Relaxed point defects in GaAl3O6 (P-1)

Each is one defect in a periodic cell, named by the atoms that it adds and removes. Nearby atoms may have rearranged, and its site needn't be the most stable one. Unless it was free, the lattice is the bulk crystal's, which may come from another functional.

Li in place of one Ga atom (Al36Ga11LiO72, charge -2), relaxed in r2SCAN:
120
Lattice="-4.2164 7.3275 5.7724 -11.3399 -0.0012 -0.0014 2.9053 -2.9344 11.5453" pbc="T T T"
Al -7.057 0.041 1.844
Al -1.258 0.054 1.84
O -5.818 1.465 1.946
O -11.527 1.471 1.978
O -2.688 1.48 2.045
O -8.271 1.477 2.063
O -7.214 -0.054 3.764
O -1.568 -0.03 3.758
O -12.863 2.958 3.802
O -7.167 2.983 3.802
O -9.698 -0.027 3.885
O -4.036 -0.005 3.871
Al -8.574 1.466 3.875
Al -2.878 1.474 3.931
O -4.063 2.936 3.939
Al -8.545 4.393 3.93
Al -2.868 4.397 3.927
O -9.724 2.947 3.958
Ga -5.641 -0.005 4.732
Ga 0.028 0.001 4.71
Al -11.311 2.929 4.702
Al -5.637 2.943 4.72
Ga -11.315 5.859 4.731
Ga -5.625 5.866 4.722
O -11.37 1.518 5.747
O -8.418 -1.432 5.804
O -2.752 -1.428 5.79
O -8.416 1.407 5.772
O -2.746 1.42 5.792
O -5.688 1.524 5.751
O -11.362 4.336 5.755
O -5.678 4.353 5.76
O -8.422 4.464 5.792
O -2.763 4.481 5.787
O -8.411 7.275 5.786
Al -8.466 -0.002 6.82
Al -2.8 -0.005 6.813
Ga -8.471 2.93 6.796
Ga -2.801 2.965 6.802
Al -8.474 5.87 6.835
Al -14.139 5.953 6.792
Al -5.557 -1.47 7.617
Al 0.108 -1.467 7.612
O -10.054 0.002 7.595
O -4.372 0.001 7.599
Al -11.232 1.467 7.598
Al -5.559 1.464 7.601
Al -11.24 4.417 7.606
Al -5.558 4.42 7.611
O -10.053 5.87 7.62
O -4.368 5.861 7.631
O -10.076 2.937 7.677
O -4.401 2.939 7.683
O -6.923 -0.009 7.75
O -1.268 -0.018 7.764
O -1.221 2.944 7.805
O -6.887 2.953 7.792
O -12.607 5.835 7.771
O -6.94 5.833 7.775
O -5.704 -1.449 9.516
O -11.437 1.449 9.505
O -5.757 1.47 9.485
O -8.308 -1.473 9.61
O -0.046 -1.452 9.552
O -8.271 1.472 9.565
O -2.586 1.464 9.628
O -11.39 4.396 9.557
O -5.718 4.405 9.556
O -2.621 -1.468 9.708
Al -7.097 -0.024 9.736
Al -1.43 -0.012 9.707
Al -7.094 2.918 9.704
Al -1.423 2.927 9.716
O -8.276 4.39 9.707
O -2.603 4.385 9.72
Al -12.759 5.851 9.71
Al -7.089 5.856 9.699
Al -4.213 -1.47 10.512
Al 1.517 -1.471 10.501
Ga -9.842 1.45 10.494
Ga -4.197 1.456 10.502
Al -9.851 4.39 10.494
Al -4.182 4.396 10.497
O -4.206 -2.888 11.53
O 1.423 -2.885 11.528
O -9.913 -0.058 11.521
O -4.201 -0.052 11.529
O -6.969 0.047 11.49
O -9.906 2.973 11.521
O -4.246 2.981 11.527
O -9.895 5.798 11.532
O -4.24 5.809 11.529
O -1.297 0.053 11.552
O -6.968 2.845 11.555
O -1.293 2.868 11.571
Li -7.001 -1.467 12.574
Ga -1.339 -1.464 12.588
Al -7.014 1.363 12.558
Al -1.348 1.451 12.61
Ga -12.68 4.383 12.618
Ga -7.016 4.361 12.578
Al -9.704 -0.047 13.385
Al -4.148 -0.041 13.392
O -2.931 1.45 13.384
O -8.582 1.46 13.384
Al -9.768 2.902 13.379
Al -4.117 2.902 13.381
O -2.964 4.384 13.45
O 0.195 1.441 13.532
O -5.482 1.456 13.538
O -8.614 4.383 13.452
O -11.09 4.396 13.578
O -5.44 4.409 13.579
O -9.972 2.892 15.266
O -4.314 2.92 15.285
O -1.149 2.913 15.339
O -6.799 2.93 15.408
Al -11.316 4.401 15.517
Al -5.649 4.397 15.486
O -11.181 4.338 17.271

Li in place of one Ga atom (Al36Ga11LiO72, atomic moments summing to 1.7 μB), loosely relaxed in r2SCAN:
120
Lattice="-4.2164 7.3275 5.7724 -11.3399 -0.0012 -0.0014 2.9053 -2.9344 11.5453" pbc="T T T"
Al -1.339 -0.008 1.829
Al -7.055 0.037 1.861
O -11.537 1.465 1.862
O -5.827 1.467 1.912
O -2.674 1.481 2.033
O -8.273 1.48 2.069
O -1.532 0.002 3.733
O -7.217 -0.045 3.767
O -12.823 2.928 3.773
O -7.167 2.979 3.807
O -9.719 -0.01 3.859
O -4.027 -0.004 3.855
Al -8.561 1.466 3.891
Al -2.88 1.469 3.935
O -9.74 2.936 3.937
O -4.051 2.937 3.933
Al -8.544 4.388 3.94
Al -2.868 4.394 3.93
Ga -5.634 -0.005 4.726
Al -11.3 2.931 4.739
Al -5.63 2.936 4.722
Ga -11.308 5.845 4.724
Ga -5.641 5.854 4.722
Ga 0.036 -0.007 4.752
O -14.052 7.279 5.739
O -8.428 -1.422 5.79
O -2.742 -1.417 5.78
O -8.423 1.41 5.77
O -2.738 1.418 5.788
O -11.366 1.516 5.768
O -5.682 1.519 5.751
O -11.361 4.342 5.769
O -5.675 4.348 5.761
O -8.427 4.457 5.795
O -2.745 4.468 5.784
O -8.411 7.271 5.786
Al -8.473 0 6.811
Al -2.798 -0.003 6.817
Ga -8.469 2.927 6.804
Ga -2.794 2.949 6.814
Al -14.127 5.901 6.821
Al -8.481 5.865 6.835
Al -5.552 -1.467 7.598
Al 0.108 -1.467 7.62
O -10.045 -0.003 7.616
O -4.371 -0.002 7.607
Al -11.227 1.463 7.614
Al -5.555 1.463 7.596
Al -11.232 4.41 7.62
Al -5.555 4.404 7.61
O -10.061 5.881 7.613
O -4.372 5.872 7.602
O -6.929 -0.013 7.742
O -10.066 2.933 7.699
O -4.397 2.933 7.69
O -1.268 -0.023 7.771
O -6.886 2.944 7.799
O -1.215 2.942 7.81
O -12.603 5.846 7.774
O -6.935 5.843 7.768
O -5.721 -1.455 9.521
O -0.1 1.444 9.515
O -5.765 1.453 9.497
O -5.714 4.415 9.549
O -0.057 -1.454 9.557
O -8.25 1.451 9.623
O -2.586 1.46 9.629
O -11.392 4.403 9.556
O -8.283 -1.472 9.667
O -2.628 -1.469 9.733
Al -7.083 -0.022 9.674
Al -1.432 -0.011 9.703
Al -7.091 2.929 9.705
Al -1.426 2.933 9.714
O -8.274 4.391 9.7
O -2.607 4.391 9.709
Al -12.763 5.855 9.708
Al -7.09 5.853 9.7
Al -4.22 -1.469 10.498
Al 1.496 -1.472 10.477
Ga -9.856 1.46 10.493
Ga -4.189 1.476 10.49
Al -9.852 4.394 10.487
Al -4.18 4.398 10.496
O -4.304 -2.893 11.529
O 1.447 -2.878 11.523
O -9.882 -0.068 11.523
O -6.931 0.035 11.51
O -4.306 -0.044 11.531
O -9.905 2.977 11.519
O -4.244 2.984 11.531
O -9.892 5.801 11.526
O -4.236 5.8 11.542
O -1.297 0.053 11.553
O -6.958 2.853 11.556
O -1.296 2.87 11.565
Li -6.936 -1.474 12.605
Ga -1.337 -1.468 12.582
Al -7.003 1.42 12.594
Al -1.357 1.457 12.602
Ga -12.69 4.392 12.592
Ga -7.011 4.38 12.577
Al -9.78 0.003 13.38
Al -4.146 -0.036 13.415
O -8.59 1.448 13.363
O -2.938 1.446 13.379
Al -9.768 2.919 13.366
Al -4.113 2.914 13.383
O -5.479 1.45 13.545
O 0.187 1.447 13.534
O -8.611 4.388 13.454
O -2.951 4.387 13.472
O -11.097 4.399 13.562
O -5.439 4.41 13.584
O -9.974 2.896 15.267
O -4.318 2.917 15.287
O -6.802 2.927 15.406
O -1.131 2.931 15.388
Al -11.302 4.403 15.462
Al -5.651 4.394 15.484

Li in place of one Ga atom (Al36Ga11LiO72, charge +2), loosely relaxed in r2SCAN:
120
Lattice="-4.2164 7.3275 5.7724 -11.3399 -0.0012 -0.0014 2.9053 -2.9344 11.5453" pbc="T T T"
Al -1.498 -0.072 1.752
Al -7.071 0.02 1.868
O -5.842 1.473 1.931
O -2.665 1.491 2.05
O -8.288 1.478 2.055
O -1.498 0.052 3.665
O -9.731 0.001 3.836
O -7.227 -0.038 3.772
O -12.808 2.927 3.808
O -7.183 2.966 3.805
O -4.022 -0.008 3.864
Al -8.56 1.467 3.893
O -9.765 2.923 3.918
O -4.047 2.936 3.948
Al -8.568 4.384 3.928
Al -2.879 1.458 3.962
Al -2.908 4.425 3.991
Ga -5.64 -0.027 4.727
Ga 0.028 -0.005 4.745
Al -5.641 2.901 4.719
Ga -5.67 5.773 4.693
Al -11.288 2.922 4.788
Ga -11.327 5.841 4.754
O -8.433 -1.417 5.79
O -2.718 -1.398 5.771
O -8.427 1.412 5.77
O -2.718 1.423 5.798
O -11.358 1.499 5.794
O -5.681 1.495 5.754
O -11.369 4.336 5.801
O -5.691 4.305 5.769
O -8.449 4.446 5.784
O -2.749 4.473 5.818
O -8.436 7.271 5.8
Al -8.458 0.003 6.815
Al -2.777 0.004 6.828
Ga -8.462 2.925 6.81
Ga -2.769 2.948 6.837
Al -14.136 5.933 6.824
Al -8.517 5.851 6.823
Al -5.543 -1.454 7.602
Al 0.096 -1.459 7.619
O -10.028 -0.015 7.634
O -4.355 0.002 7.609
Al -11.209 1.45 7.639
Al -5.541 1.466 7.593
Al -11.238 4.402 7.648
Al -5.552 4.395 7.61
O -10.071 5.873 7.639
O -4.407 5.924 7.573
O -6.913 -0.011 7.749
O -10.056 2.926 7.719
O -4.383 2.939 7.693
O -1.254 -0.016 7.794
O -6.883 2.941 7.805
O -1.199 2.913 7.85
O -12.613 5.84 7.786
O -6.97 5.838 7.764
O -5.701 -1.455 9.523
O -5.737 1.474 9.485
O -5.713 4.436 9.539
O -0.054 -1.446 9.565
O -11.381 1.393 9.568
O -8.234 1.431 9.616
O -11.4 4.393 9.573
O -8.255 -1.471 9.659
Al -7.033 -0.019 9.674
Al -1.413 -0.017 9.726
O -2.557 1.458 9.673
Al -7.07 2.933 9.707
Al -1.426 2.948 9.743
O -8.278 4.378 9.708
O -2.618 4.397 9.707
Al -7.104 5.84 9.702
Al -12.771 5.858 9.708
O -2.614 -1.462 9.754
Al 1.507 -1.636 10.374
Al -4.211 -1.47 10.511
Ga -9.793 1.464 10.5
Ga -4.185 1.478 10.507
Al -9.857 4.381 10.492
Al -4.187 4.403 10.499
O -4.28 -2.891 11.547
O -4.247 -0.046 11.543
O -6.853 0.109 11.458
O -9.916 2.954 11.533
O -4.246 2.995 11.542
O -9.892 5.787 11.534
O -4.236 5.808 11.546
O -1.192 0.058 11.579
O -6.965 2.875 11.553
O -1.302 2.887 11.585
O -9.744 -0.328 11.667
Li -6.832 -1.418 12.429
Ga -1.35 -1.468 12.59
Al -7.016 1.429 12.579
Al -1.38 1.471 12.609
Ga -12.692 4.407 12.613
Ga -7.001 4.398 12.568
O -8.798 -1.056 12.697
O -8.63 1.487 13.341
Al -4.165 -0.016 13.417
O -2.948 1.452 13.395
Al -4.135 2.919 13.39
Al -9.764 2.972 13.384
Al -9.903 0.146 13.543
O -5.5 1.453 13.545
O -8.599 4.411 13.455
O -2.947 4.399 13.52
O 0.156 1.459 13.562
O -11.09 4.402 13.575
O -5.443 4.422 13.593
O -9.981 2.89 15.278
O -4.349 2.903 15.282
O -6.831 2.922 15.41
O -1.149 2.935 15.389
Al -11.28 4.395 15.484
Al -5.669 4.382 15.495
O -2.85 4.36 17.248
O -11.148 4.344 17.277

Li in place of one Ga atom (Al36Ga11LiO72, charge -1, atomic moments summing to 0.8 μB), loosely relaxed in r2SCAN:
120
Lattice="-4.2164 7.3275 5.7724 -11.3399 -0.0012 -0.0014 2.9053 -2.9344 11.5453" pbc="T T T"
Al -1.306 0.012 1.82
Al -7.051 0.037 1.851
O -11.526 1.47 1.893
O -5.818 1.467 1.934
O -2.675 1.481 2.034
O -8.263 1.477 2.07
O -1.539 -0.006 3.735
O -7.213 -0.051 3.766
O -12.832 2.935 3.776
O -7.165 2.981 3.805
O -9.707 -0.017 3.871
O -4.026 -0.004 3.863
Al -8.563 1.465 3.884
Al -2.875 1.472 3.931
O -9.731 2.939 3.946
O -4.052 2.936 3.936
Al -8.543 4.39 3.934
Al -2.869 4.399 3.927
Ga -5.634 -0.005 4.729
Ga 0.036 -0.005 4.736
Al -11.302 2.932 4.725
Al -5.631 2.938 4.721
Ga -11.31 5.856 4.731
Ga -5.633 5.859 4.718
O -14.079 7.282 5.74
O -8.424 -1.427 5.797
O -2.745 -1.421 5.783
O -8.418 1.408 5.772
O -2.74 1.419 5.788
O -11.366 1.517 5.759
O -5.682 1.521 5.752
O -11.36 4.34 5.763
O -5.676 4.349 5.759
O -8.425 4.459 5.793
O -2.751 4.474 5.784
O -8.414 7.272 5.786
Al -8.47 -0.002 6.816
Al -2.8 -0.003 6.815
Ga -8.47 2.928 6.802
Ga -2.798 2.957 6.808
Al -14.133 5.93 6.803
Al -8.479 5.866 6.834
Al -5.557 -1.468 7.612
Al 0.106 -1.468 7.617
O -10.051 -0.001 7.606
O -4.373 -0.001 7.604
Al -11.23 1.466 7.607
Al -5.558 1.462 7.601
Al -11.236 4.415 7.615
Al -5.556 4.41 7.61
O -10.055 5.873 7.621
O -4.371 5.864 7.612
O -10.072 2.935 7.688
O -4.399 2.934 7.688
O -6.929 -0.011 7.753
O -1.269 -0.02 7.767
O -6.886 2.947 7.798
O -1.219 2.944 7.807
O -12.606 5.839 7.772
O -6.937 5.839 7.77
O -5.716 -1.452 9.525
O -0.101 1.449 9.51
O -5.763 1.457 9.498
O -8.297 -1.47 9.646
O -0.056 -1.452 9.553
O -8.263 1.462 9.594
O -2.587 1.464 9.627
O -11.391 4.399 9.558
O -5.717 4.411 9.553
O -2.627 -1.468 9.719
Al -7.095 -0.02 9.713
Al -1.434 -0.011 9.706
Al -7.095 2.921 9.707
Al -1.426 2.93 9.715
O -8.274 4.39 9.705
O -2.606 4.389 9.715
Al -12.76 5.854 9.708
Al -7.087 5.854 9.698
Al -4.217 -1.469 10.511
Al 1.499 -1.469 10.488
Ga -9.851 1.458 10.491
Ga -4.191 1.462 10.501
Al -9.852 4.394 10.491
Al -4.181 4.395 10.496
O -4.242 -2.89 11.531
O 1.424 -2.882 11.518
O -9.911 -0.059 11.516
O -6.96 0.03 11.513
O -4.248 -0.049 11.532
O -9.908 2.977 11.521
O -4.245 2.983 11.529
O -9.893 5.801 11.532
O -4.239 5.803 11.536
O -1.302 0.054 11.553
O -6.963 2.847 11.558
O -1.296 2.87 11.569
Li -6.93 -1.477 12.587
Ga -1.338 -1.466 12.581
Al -7.011 1.389 12.579
Al -1.356 1.454 12.606
Ga -12.686 4.388 12.606
Ga -7.015 4.371 12.576
Al -9.753 -0.01 13.367
Al -4.143 -0.037 13.402
O -2.935 1.449 13.385
O -8.59 1.457 13.371
Al -9.771 2.914 13.373
Al -4.116 2.907 13.382
O 0.19 1.444 13.532
O -5.483 1.452 13.541
O -8.614 4.387 13.453
O -2.959 4.386 13.463
O -11.096 4.4 13.576
O -5.442 4.41 13.58
O -9.974 2.895 15.27
O -4.318 2.918 15.285
O -6.802 2.925 15.404
O -1.142 2.92 15.359
Al -11.313 4.401 15.499
Al -5.654 4.395 15.484

Li in place of one Ga atom (Al36Ga11LiO72, charge +1, atomic moments summing to 0.8 μB), loosely relaxed in r2SCAN:
120
Lattice="-4.2164 7.3275 5.7724 -11.3399 -0.0012 -0.0014 2.9053 -2.9344 11.5453" pbc="T T T"
Al -1.392 -0.046 1.84
O -11.546 1.459 1.81
Al -7.067 0.03 1.869
O -5.849 1.466 1.878
O -2.677 1.482 2.024
O -8.27 1.482 2.073
O -1.527 0.005 3.722
O -9.736 -0.005 3.839
O -7.224 -0.04 3.765
O -4.031 -0.003 3.844
O -12.819 2.925 3.757
O -7.17 2.976 3.805
Al -8.567 1.465 3.895
Al -2.883 1.464 3.938
O -9.753 2.934 3.923
O -4.05 2.937 3.929
Al -8.546 4.387 3.945
Al -2.877 4.397 3.943
Ga -5.638 -0.006 4.721
Al -11.302 2.921 4.747
Al -5.631 2.937 4.722
Ga -11.315 5.831 4.717
Ga -5.645 5.858 4.73
Ga 0.034 -0.01 4.761
O -5.681 1.518 5.745
O -14.009 7.258 5.733
O -8.439 -1.418 5.782
O -2.745 -1.41 5.777
O -8.431 1.414 5.767
O -2.74 1.412 5.783
O -11.367 1.511 5.777
O -11.366 4.336 5.768
O -5.678 4.349 5.762
O -8.433 4.453 5.794
O -2.743 4.452 5.792
O -8.404 7.266 5.788
Al -8.48 0.003 6.801
Al -2.797 -0.002 6.82
Ga -8.472 2.925 6.805
Ga -2.793 2.929 6.818
Al -14.129 5.857 6.847
Al -8.491 5.858 6.834
Al -5.548 -1.466 7.575
Al 0.106 -1.469 7.624
O -10.042 -0.008 7.628
O -4.373 -0.004 7.608
Al -11.225 1.46 7.62
Al -5.554 1.464 7.585
Al -11.23 4.405 7.622
Al -5.56 4.387 7.61
O -10.073 5.888 7.599
O -4.383 5.873 7.589
O -6.934 -0.016 7.737
O -10.064 2.929 7.706
O -4.395 2.93 7.691
O -1.269 -0.028 7.779
O -6.892 2.936 7.806
O -1.216 2.938 7.814
O -12.609 5.843 7.775
O -6.936 5.845 7.765
O -5.733 -1.458 9.51
O -5.766 1.449 9.487
O -0.099 1.437 9.521
O -5.72 4.417 9.544
O -0.055 -1.456 9.565
Al -7.072 -0.015 9.639
O -8.244 1.435 9.649
O -2.59 1.454 9.634
O -11.398 4.404 9.551
O -8.259 -1.471 9.697
Al -1.433 -0.012 9.706
Al -7.091 2.93 9.71
Al -1.431 2.933 9.712
O -8.277 4.385 9.695
O -2.616 4.392 9.7
Al -7.103 5.848 9.705
Al -12.77 5.857 9.707
O -2.634 -1.473 9.753
Al -4.234 -1.467 10.485
Al 1.498 -1.469 10.469
Ga -9.861 1.456 10.495
Ga -4.195 1.488 10.481
Al -9.856 4.391 10.478
Al -4.186 4.401 10.495
O -4.386 -2.897 11.52
O 1.479 -2.864 11.538
O -9.856 -0.078 11.539
O -4.374 -0.039 11.524
O -6.89 0.06 11.504
O -9.909 2.974 11.514
O -4.246 2.988 11.531
O -9.894 5.799 11.514
O -4.237 5.798 11.547
O -1.293 0.053 11.556
O -6.958 2.867 11.563
O -1.3 2.869 11.56
Li -6.906 -1.471 12.6
Ga -1.346 -1.469 12.577
Al -7.003 1.46 12.617
Al -1.369 1.46 12.597
Ga -12.7 4.393 12.574
Ga -7.008 4.396 12.577
Al -9.828 0.034 13.388
Al -4.154 -0.028 13.421
O -8.601 1.443 13.353
O -2.945 1.443 13.374
Al -9.772 2.931 13.354
Al -4.111 2.919 13.384
O 0.178 1.45 13.54
O -11.104 4.404 13.549
O -8.611 4.39 13.454
O -2.946 4.389 13.484
O -5.485 1.456 13.553
O -5.441 4.41 13.59
O -9.979 2.897 15.255
O -4.315 2.92 15.292
O -6.808 2.929 15.409
O -1.124 2.949 15.419
Al -11.292 4.401 15.42
Al -5.65 4.394 15.486
